Relaxed structures from a DFT study of interstitial H in amorphous In-Ga-Zn oxide (In:Ga:Zn = 2:1:3)

They can include metastable forms and reference structures, such as a clean host or a free molecule. Learned potentials proposed many of the starting structures, and made any amorphous part.

A periodic cell (Ga12HIn24O90Zn36, charge -1), relaxed in HSE06:
163
Lattice="12.5601 0 0 0 12.5601 0 0 0 12.5601" pbc="T T T"
O 12.522 1.414 0.263
O 5.593 2.282 0.325
Zn 2.902 8.301 0.343
In 8.532 2.648 0.375
In 9.243 9.764 0.436
O 0.908 11.04 0.351
Ga 6.034 0.515 0.532
O 8.801 4.89 0.505
Zn 10.711 5.07 0.477
In 3.52 2.546 0.942
O 7.738 0.767 1.082
Zn 12.331 7.835 1.086
O 7.156 9.995 1.067
O 10.245 11.674 1.085
In 3.05 11.277 1.229
O 10.208 1.783 1.36
O 1.455 3.273 1.415
O 3.715 4.982 1.481
O 6.678 6.545 1.461
O 11.915 5.993 1.579
In 1.632 5.432 1.746
O 1.682 7.567 1.703
O 5.204 11.92 1.698
Zn 12.134 11.19 1.812
Zn 7.371 8.22 2.134
Ga 9.109 0.261 2.198
Ga 7.753 5.209 2.224
O 9.299 8.743 2.241
In 12.454 2.092 2.287
O 7.932 3.335 2.37
Zn 5.014 5.993 2.438
O 12.228 9.302 2.445
O 3.355 9.58 2.577
Ga 6.458 10.902 2.722
O 2.555 12.493 2.814
O 4.383 2.354 2.871
O 12.212 0.144 2.986
Zn 10.973 5.665 3.247
O 9.035 6.025 3.21
Zn 4.314 0.444 3.278
Zn 6.189 3.052 3.34
O 8.084 11.578 3.293
O 11.447 3.692 3.368
Ga 10.694 8.865 3.412
In 1.576 9.033 3.46
O 6.428 9.241 3.56
Zn 9.532 3.047 3.651
O 6.24 4.976 3.659
O 9.413 1.089 3.863
Zn 2.979 3.273 3.906
O 1.785 4.9 3.857
Zn 4.573 8.877 3.958
O 1.307 2.146 4.115
O 4.33 6.909 4.069
O 11.09 7.311 4.304
O 5.604 12.02 4.263
Zn 10.783 12.347 4.295
In 1.28 0.007 4.517
O 10.494 10.373 4.46
Zn 8.573 10.127 4.702
O 0.98 10.54 4.678
Zn 2.626 6.294 4.853
O 6.96 2.373 4.989
In 7.403 0.302 5.115
In 0.286 3.711 5.065
In 8.761 6.34 5.215
O 9.391 4.215 5.297
O 1.66 7.888 5.272
O 4.123 3.584 5.513
In 5.296 5.551 5.502
Zn 12.371 7.429 5.741
O 8.728 8.428 5.761
O 4.032 9.829 5.772
O 11.932 12.416 5.828
Zn 12.055 10.461 5.911
Zn 4.531 11.905 5.922
O 2.79 0.249 6.029
O 7.619 11.024 6.139
Zn 8.417 2.796 6.236
O 12.367 5.529 6.188
H 4.886 9.54 6.165
O 6.994 6.344 6.342
Zn 5.636 2.696 6.433
Zn 2.99 2.19 6.528
O 11.607 2.72 6.485
O 8.837 0.931 6.616
O 5.654 0.799 6.737
O 3.521 6.303 6.744
In 6.844 8.882 6.688
Zn 10.741 1.009 6.799
O 1.544 3.507 6.833
O 11.694 8.845 6.928
In 10.632 4.457 7.104
O 9.562 6.229 7.239
In 2.939 8.438 7.202
Zn 9.931 8.162 7.336
O 5.822 4.303 7.636
In 1.252 5.368 7.756
O 1.825 10.095 7.812
Zn 8.313 11.794 7.781
O 8.728 3.595 8.01
Zn 4.17 4.996 8.177
In 7.712 5.462 8.213
In 2.401 12.081 8.181
O 2.749 1.646 8.346
In 0.427 2.325 8.319
O 0.405 0.213 8.358
O 1.376 7.322 8.508
Zn 0.334 9.056 8.463
O 10.162 11.468 8.486
Zn 5.768 0.753 8.645
O 7.424 9.798 8.604
O 12.055 4.37 8.759
O 10.809 1.64 8.867
O 4.57 11.753 8.862
O 3.997 8.754 9.059
Zn 5.522 10.108 9.057
O 7.64 0.469 9.19
O 2.658 4.845 9.274
O 9.58 8.435 9.262
Ga 11.457 12.523 9.322
In 8.889 2.14 9.549
O 6.875 6.83 9.606
Ga 10.117 10.137 9.699
Zn 3.064 2.797 9.853
O 11.931 9.857 9.9
O 4.974 1.935 10.04
O 9.255 5.394 10.051
Ga 7.762 8.563 10.06
Ga 11.048 4.997 10.189
Zn 5.025 7.522 10.262
O 2.4 11.686 10.329
O 1.083 2.159 10.376
Zn 2.956 9.799 10.42
O 11.906 6.578 10.571
In 1.539 6.757 10.585
Zn 4.212 0.06 10.757
O 6.108 9.088 10.773
Zn 7.95 12.208 10.947
O 7.69 3.081 11.039
Zn 10.405 7.634 10.954
O 8.929 10.517 11.062
O 11.756 12.137 11.099
Ga 5.83 3.075 11.195
O 1.483 8.753 11.338
O 9.36 1.065 11.393
O 5.764 4.909 11.395
In 7.698 5.798 11.48
O 3.578 7.034 11.452
In 1.238 0.316 11.566
Ga 0.069 9.947 11.607
O 6.038 12.07 11.554
O 3.214 3.439 11.679
O 11.305 3.903 11.661
O 8.575 7.799 11.686
In 0.817 3.47 11.917
Zn 3.901 5.238 12.076
O 1.373 5.45 12.172
O 3.814 9.957 12.331
Zn 5.769 10.152 12.305
Ga 10.825 0.626 12.446
O 11.241 8.926 12.392
O 3.171 0.579 12.553

A periodic cell (Ga12HIn24O90Zn36, charge -1), relaxed in r2SCAN:
163
Lattice="12.5601 0 0 0 12.5601 0 0 0 12.5601" pbc="T T T"
O 3.172 0.582 0.045
O 0.098 1.368 0.161
In 8.938 2.767 0.275
Zn 10.881 5.412 0.264
Zn 2.911 8.336 0.433
In 9.208 9.771 0.39
O 5.596 2.264 0.522
O 8.959 5 0.504
O 1.005 10.98 0.455
Ga 6.177 0.517 0.655
O 7.945 0.817 0.844
In 3.475 2.551 1.022
O 10.335 11.646 1.027
O 7.108 9.894 1.079
Zn 12.233 7.927 1.241
O 10.415 1.719 1.344
O 6.724 6.518 1.339
In 3.07 11.284 1.258
O 3.647 4.934 1.449
O 1.383 3.285 1.457
O 11.955 6.047 1.678
O 1.634 7.599 1.711
In 1.576 5.438 1.782
Zn 12.176 11.134 1.841
O 5.265 11.919 1.756
Ga 9.203 0.275 2.096
Ga 7.814 5.174 2.167
Zn 7.447 8.152 2.162
O 9.302 8.771 2.246
In 12.428 2.071 2.279
O 8.071 3.304 2.27
Zn 5.022 5.938 2.275
O 3.345 9.557 2.568
O 12.125 9.315 2.652
Ga 6.486 10.811 2.745
O 2.598 0.015 2.792
O 12.294 0.109 3
O 4.369 2.351 2.953
Zn 6.243 2.982 3.089
O 8.05 11.698 3.091
Zn 10.909 5.66 3.247
O 8.989 6.099 3.174
Zn 4.338 0.425 3.376
O 11.421 3.704 3.421
O 6.249 4.902 3.473
In 1.531 9.036 3.462
Ga 10.503 8.92 3.606
O 6.382 9.134 3.606
Zn 9.529 3.06 3.684
O 9.524 1.078 3.8
O 1.757 4.864 3.903
O 4.242 6.796 3.92
Zn 4.454 8.781 3.947
Zn 2.971 3.262 3.958
O 1.311 2.153 4.166
O 5.584 11.969 4.328
Zn 10.9 12.363 4.322
O 10.965 7.283 4.403
In 1.391 0.039 4.524
O 10.574 10.457 4.641
In 7.541 0.289 4.815
O 7.025 2.358 4.78
O 1.192 10.567 4.763
Zn 2.577 6.282 4.853
In 0.263 3.696 5.105
In 8.724 6.431 5.186
O 9.298 4.276 5.302
In 5.311 5.519 5.311
O 1.613 7.886 5.274
O 4.119 3.63 5.578
O 8.803 8.528 5.697
Zn 12.323 7.405 5.772
O 6.767 6.818 5.888
In 6.681 8.974 5.859
O 4.557 9.254 5.886
O 12.051 12.415 5.907
O 2.966 0.268 5.993
Zn 9.253 10.451 5.977
O 7.363 11.059 6.009
Zn 12.377 10.457 6.09
Zn 4.882 11.904 6.142
Zn 5.69 2.692 6.213
Zn 8.375 2.784 6.21
O 12.412 5.512 6.268
O 8.862 0.903 6.464
O 11.503 2.741 6.481
Zn 3.003 2.167 6.609
O 6.027 0.954 6.83
Zn 10.741 0.96 6.765
O 3.339 6.27 6.759
O 1.5 3.358 6.974
O 11.659 8.821 6.962
In 10.59 4.529 7.085
In 2.986 8.475 7.082
O 9.37 6.242 7.26
O 6.021 4.52 7.358
Zn 9.839 8.173 7.391
Zn 7.807 12.235 7.635
O 1.698 10.06 7.682
In 1.418 5.338 7.783
O 9.082 10.714 7.886
O 8.761 3.525 8.004
Zn 4.333 4.983 8.044
H 7.767 9.802 7.995
O 7.007 9.143 8.085
O 4.681 11.559 8.094
In 2.532 12.04 8.072
O 3.381 1.524 8.375
In 0.193 2.346 8.373
In 7.737 5.404 8.392
O 0.613 0.237 8.482
Zn 0.306 8.967 8.53
Zn 5.406 0.933 8.643
O 1.193 7.192 8.714
O 10.819 1.396 8.784
O 11.918 4.406 8.825
Zn 5.385 9.983 8.831
O 3.875 8.698 9.054
O 2.913 4.721 9.196
Ga 11.562 12.22 9.193
O 7.502 0.567 9.293
O 9.399 8.477 9.259
Ga 10.049 10.363 9.438
In 8.938 2.084 9.545
O 6.732 6.756 9.731
Zn 3.129 2.802 9.836
Ga 7.691 8.441 10.029
O 11.715 9.429 9.987
O 9.09 5.373 10.082
Ga 10.865 4.938 10.248
O 2.795 11.741 10.249
O 5.049 1.941 10.278
O 1.157 2.198 10.262
Zn 4.925 7.528 10.286
Zn 3.006 9.792 10.5
O 6.093 9.224 10.579
In 1.344 6.847 10.76
Zn 10.451 7.922 10.877
Zn 4.335 0.217 11.02
O 8.921 10.58 10.974
Zn 8 12.284 11.008
O 7.792 3.042 11.096
O 11.616 6.44 11.069
O 12.043 11.917 11.095
O 9.603 1.052 11.316
O 1.456 8.865 11.338
In 1.392 0.3 11.427
Ga 5.971 3.045 11.409
O 3.524 7.04 11.522
O 5.752 4.854 11.57
Ga 12.551 10.035 11.62
O 6.077 12.081 11.638
O 3.1 3.37 11.721
O 11.172 3.786 11.706
In 7.614 5.907 11.682
O 8.524 7.881 11.707
In 0.765 3.393 11.916
Zn 3.796 5.179 12.005
O 1.319 5.397 12.179
Zn 5.815 10.146 12.249
Ga 11.003 0.512 12.383
O 3.869 9.93 12.352
O 11.242 9.011 12.526

A periodic cell (Ga12HIn24O90Zn36, charge -1), relaxed in HSE06:
163
Lattice="12.5601 0 0 0 12.5601 0 0 0 12.5601" pbc="T T T"
O 3.159 0.586 0.066
O 0.096 1.372 0.168
In 8.928 2.762 0.281
Zn 10.885 5.408 0.261
Zn 2.902 8.335 0.428
In 9.219 9.78 0.392
O 5.589 2.25 0.517
O 8.956 4.989 0.496
O 1.011 10.98 0.457
Ga 6.18 0.511 0.652
O 7.941 0.825 0.849
In 3.478 2.562 1.014
O 10.336 11.659 1.032
O 7.122 9.91 1.07
Zn 12.241 7.929 1.25
O 10.414 1.733 1.337
O 6.735 6.52 1.35
In 3.067 11.275 1.263
O 3.638 4.939 1.442
O 1.383 3.282 1.458
O 11.957 6.045 1.678
O 1.634 7.59 1.716
In 1.575 5.436 1.778
Zn 12.183 11.146 1.839
O 5.27 11.919 1.757
Ga 9.203 0.287 2.091
Zn 7.443 8.171 2.147
Ga 7.825 5.175 2.162
O 9.305 8.776 2.241
In 12.428 2.079 2.279
O 8.078 3.308 2.263
Zn 5.026 5.926 2.262
O 3.328 9.548 2.575
O 12.13 9.322 2.656
Ga 6.493 10.822 2.741
O 2.598 12.531 2.814
O 4.358 2.358 2.939
O 12.301 0.128 2.998
Zn 6.253 2.968 3.085
O 8.043 11.719 3.089
Zn 10.923 5.659 3.25
O 9 6.07 3.188
Zn 4.334 0.431 3.358
O 11.437 3.694 3.431
O 6.251 4.883 3.447
In 1.524 9.049 3.466
Ga 10.507 8.922 3.598
O 6.374 9.153 3.593
Zn 9.537 3.063 3.681
O 9.527 1.08 3.789
O 1.748 4.87 3.9
O 4.249 6.769 3.922
Zn 4.457 8.76 3.937
Zn 2.969 3.275 3.959
O 1.321 2.153 4.189
O 5.586 12.005 4.334
Zn 10.902 12.367 4.312
O 10.966 7.291 4.398
In 1.388 0.037 4.531
O 10.56 10.457 4.633
In 7.541 0.29 4.814
O 7.031 2.354 4.782
O 1.169 10.574 4.762
Zn 2.579 6.285 4.857
In 0.268 3.69 5.117
In 8.737 6.43 5.187
O 9.307 4.272 5.313
In 5.349 5.507 5.266
O 1.609 7.896 5.251
O 4.121 3.656 5.586
O 8.799 8.517 5.701
O 6.774 6.827 5.808
Zn 12.328 7.399 5.767
In 6.682 8.973 5.844
O 4.564 9.204 5.878
O 12.034 12.417 5.899
O 2.945 0.27 6.008
Zn 9.232 10.44 5.968
O 7.355 11.059 5.993
Zn 12.328 10.455 6.058
Zn 4.876 11.97 6.149
Zn 5.695 2.711 6.204
Zn 8.395 2.769 6.215
O 12.414 5.505 6.275
O 8.874 0.884 6.445
O 11.506 2.751 6.489
Zn 2.973 2.164 6.627
O 6.029 0.983 6.844
Zn 10.753 0.972 6.781
O 3.276 6.296 6.778
O 1.484 3.362 6.995
O 11.657 8.815 6.959
In 10.591 4.527 7.087
In 2.995 8.489 7.076
O 6.04 4.555 7.33
O 9.359 6.228 7.261
Zn 9.829 8.171 7.399
Zn 7.829 12.225 7.628
O 1.726 10.046 7.717
In 1.414 5.341 7.797
O 9.061 10.677 7.884
O 8.761 3.512 8.014
Zn 4.323 5.005 7.975
H 7.762 9.774 7.98
O 6.998 9.124 8.057
O 4.673 11.561 8.095
In 2.526 12.043 8.088
O 3.383 1.516 8.382
In 0.187 2.355 8.394
In 7.749 5.385 8.403
O 0.61 0.252 8.475
Zn 0.304 8.956 8.527
Zn 5.404 0.931 8.648
O 10.825 1.411 8.795
O 11.899 4.404 8.825
O 1.145 7.158 8.761
Zn 5.387 9.968 8.801
O 3.875 8.699 9.055
O 2.934 4.704 9.162
Ga 11.566 12.227 9.2
O 7.523 0.562 9.287
O 9.392 8.477 9.266
Ga 10.051 10.376 9.433
In 8.943 2.076 9.552
O 6.74 6.739 9.73
Zn 3.129 2.811 9.831
Ga 7.694 8.42 10.033
O 11.716 9.426 9.994
O 9.086 5.347 10.086
O 5.05 1.94 10.286
O 1.157 2.199 10.275
Ga 10.867 4.938 10.254
Zn 4.925 7.538 10.285
O 2.784 11.751 10.263
Zn 2.996 9.796 10.503
O 6.106 9.221 10.566
In 1.324 6.853 10.787
Zn 10.455 7.942 10.88
Zn 4.324 0.229 11.043
O 8.939 10.579 10.989
Zn 8.007 12.277 11.001
O 7.794 3.015 11.104
O 11.594 6.44 11.084
O 12.059 11.925 11.105
O 9.608 1.054 11.319
O 1.451 8.864 11.349
In 1.391 0.304 11.445
Ga 5.977 3.037 11.414
O 3.52 7.038 11.519
O 5.776 4.845 11.585
Ga 12.547 10.041 11.62
O 6.076 12.085 11.639
O 3.099 3.374 11.725
O 11.196 3.792 11.701
In 7.629 5.899 11.678
O 8.519 7.868 11.708
In 0.77 3.392 11.922
Zn 3.81 5.18 12.002
O 1.308 5.393 12.179
Zn 5.821 10.149 12.235
Ga 11.005 0.521 12.385
O 3.871 9.934 12.362
O 11.245 9.022 12.537

A periodic cell (Ga12In24O90Zn36), relaxed in r2SCAN:
162
Lattice="12.5601 0 0 0 12.5601 0 0 0 12.5601" pbc="T T T"
O 3.137 0.556 0.078
O 0.068 1.368 0.186
In 8.836 2.76 0.278
Zn 10.82 5.325 0.309
O 0.941 10.977 0.313
In 9.16 9.807 0.398
O 5.563 2.243 0.537
O 8.886 4.994 0.507
Ga 6.114 0.488 0.703
Zn 3.136 8.265 0.676
O 7.899 0.769 0.838
In 3.441 2.53 1.048
O 10.305 11.658 1.009
Zn 12.167 7.951 1.109
O 7.089 9.878 1.108
O 10.359 1.738 1.347
In 3.067 11.257 1.258
O 6.694 6.506 1.369
O 1.345 3.282 1.462
O 3.598 4.933 1.465
O 11.897 6.081 1.648
O 1.574 7.589 1.637
In 1.516 5.425 1.786
Zn 12.178 11.154 1.772
O 5.251 11.875 1.822
Ga 9.182 0.282 2.115
Ga 7.785 5.156 2.208
Zn 7.461 8.127 2.211
O 9.345 8.717 2.18
In 12.387 2.076 2.293
O 8.054 3.281 2.289
Zn 4.994 5.9 2.297
O 12.125 9.316 2.53
O 3.41 9.399 2.515
Ga 6.508 10.776 2.802
O 2.631 12.477 2.831
O 12.298 0.093 2.966
O 4.348 2.288 2.975
Zn 6.223 2.935 3.102
O 8.054 11.7 3.116
Zn 10.887 5.667 3.245
O 8.957 6.11 3.202
Zn 4.366 0.358 3.445
O 11.403 3.716 3.43
In 1.529 8.972 3.405
O 6.229 4.859 3.482
Ga 10.547 8.917 3.549
Zn 9.518 3.032 3.712
O 6.467 9.115 3.684
O 9.566 1.048 3.828
O 1.74 4.85 3.904
Zn 2.96 3.246 3.965
O 4.266 6.771 3.959
Zn 4.551 8.747 4.009
O 1.293 2.132 4.155
Zn 10.923 12.264 4.292
O 10.976 7.291 4.393
O 5.643 11.894 4.408
In 1.371 0.015 4.514
O 10.581 10.397 4.623
O 1.209 10.525 4.668
O 7.017 2.308 4.778
In 7.591 0.24 4.892
Zn 2.6 6.234 4.875
In 0.26 3.674 5.116
In 8.757 6.458 5.224
O 1.631 7.86 5.235
O 9.283 4.267 5.317
In 5.367 5.511 5.334
O 4.095 3.619 5.587
Zn 12.351 7.373 5.766
O 6.808 6.834 5.92
O 8.885 8.524 5.893
O 4.633 9.267 5.931
O 12.066 12.338 5.891
O 2.95 0.247 5.978
In 6.787 9.002 6.1
Zn 5.64 2.625 6.167
Zn 8.322 2.81 6.226
Zn 0.041 10.406 6.183
Zn 9.499 10.386 6.179
O 7.649 11.043 6.173
Zn 4.834 11.883 6.174
O 12.406 5.478 6.281
O 8.836 0.961 6.52
O 11.502 2.677 6.487
Zn 2.983 2.145 6.615
Zn 10.721 0.895 6.704
O 5.997 0.914 6.831
O 3.322 6.261 6.783
O 1.472 3.316 7.001
In 3.012 8.467 7.042
O 11.742 8.763 7.014
In 10.595 4.469 7.086
O 6.038 4.492 7.32
O 9.39 6.173 7.302
Zn 10 8.018 7.452
O 1.667 10.052 7.575
Zn 7.91 12.183 7.716
In 1.424 5.29 7.812
O 8.768 3.508 8.047
Zn 4.354 4.955 8.031
O 9.882 11.279 8.068
O 4.64 11.536 8.121
In 2.525 12.016 8.082
O 7.023 9.22 8.232
O 0.57 0.129 8.415
O 3.345 1.486 8.376
In 0.147 2.261 8.371
In 7.731 5.359 8.417
Zn 5.395 0.894 8.644
Zn 0.387 8.935 8.639
O 10.79 1.244 8.778
O 11.872 4.318 8.847
O 1.098 7.094 8.762
Zn 5.351 9.948 8.84
O 3.784 8.683 9.046
Ga 11.557 12.093 9.128
O 2.953 4.68 9.2
O 7.484 0.509 9.318
O 9.391 8.383 9.281
In 8.919 2.039 9.529
Ga 9.765 10.157 9.515
O 11.656 10.129 9.612
O 6.613 6.654 9.704
Zn 3.104 2.768 9.831
Ga 7.489 8.372 9.87
O 9.087 5.457 10.13
O 1.121 2.143 10.248
O 5.019 1.907 10.279
Ga 10.848 4.907 10.257
Zn 4.791 7.497 10.287
O 2.744 11.741 10.263
Zn 2.956 9.782 10.528
O 5.945 9.126 10.644
In 1.28 6.885 10.821
O 1.172 8.992 10.811
Zn 4.285 0.204 11.029
Zn 10.136 7.633 10.999
O 8.857 10.657 11.014
O 11.883 12.057 11.048
O 7.725 3.07 11.065
O 11.58 6.44 11.07
Zn 7.915 12.36 11.112
O 9.522 1.12 11.342
Ga 5.909 3.032 11.414
In 1.344 0.28 11.453
Ga 12.41 10.15 11.467
O 5.646 4.835 11.618
O 3.421 7.08 11.602
O 3.047 3.321 11.732
O 11.153 3.767 11.716
In 7.484 5.899 11.719
O 8.326 7.898 11.651
O 6.006 12.05 11.684
In 0.747 3.362 11.907
Zn 3.686 5.162 12.011
O 1.297 5.37 12.169
O 11.156 9.01 12.29
Zn 5.785 10.103 12.271
Ga 10.944 0.58 12.384
O 3.792 9.899 12.359
